Relaxed surfaces of CaTiO3 (Pm-3m)

Miller indices refer to the conventional cell with roughly a = 3.9 Å. A slab's termination, or an adsorbate's site, needn't be the most stable one. Unless it was free, the lattice is the bulk crystal's, which may come from another functional.

A (211) slab (7 Ca, 21 O and 7 Ti atoms), relaxed in r2SCAN with the first 13 atoms held:
35
Lattice="5.4478 0 0 0 6.6721 0 0 0 26.0285" pbc="T T F"
Ti 0 1.112 11.442
Ca 0 4.448 11.442
O 2.724 4.448 11.442
O 1.362 0 12.228
O 4.086 0 12.228
O 0 2.224 13.014
Ca 2.724 2.224 13.014
Ti 2.724 5.56 13.014
O 1.362 4.448 13.801
O 4.086 4.448 13.801
Ca 0 0 14.587
O 2.724 0 14.587
Ti 0 3.336 14.587
O 5.434 6.528 7.183
Ca 0.11 1.804 8.33
Ti 0.158 5.353 8.42
O 2.487 1.844 8.492
O 4.478 3.918 8.866
O 1.831 4.754 8.871
Ti 2.783 3.174 9.632
O 5.336 6.516 9.86
Ca 2.774 6.651 10.102
O 1.07 2.368 10.545
O 3.848 2.067 10.77
O 3.848 2.381 15.258
O 1.07 2.08 15.483
Ca 2.774 4.47 15.927
O 5.336 4.604 16.168
Ti 2.783 1.274 16.396
O 4.478 0.53 17.163
O 1.831 6.367 17.157
O 2.487 2.604 17.537
Ti 0.158 5.767 17.609
Ca 0.11 2.644 17.699
O 5.434 4.592 18.846
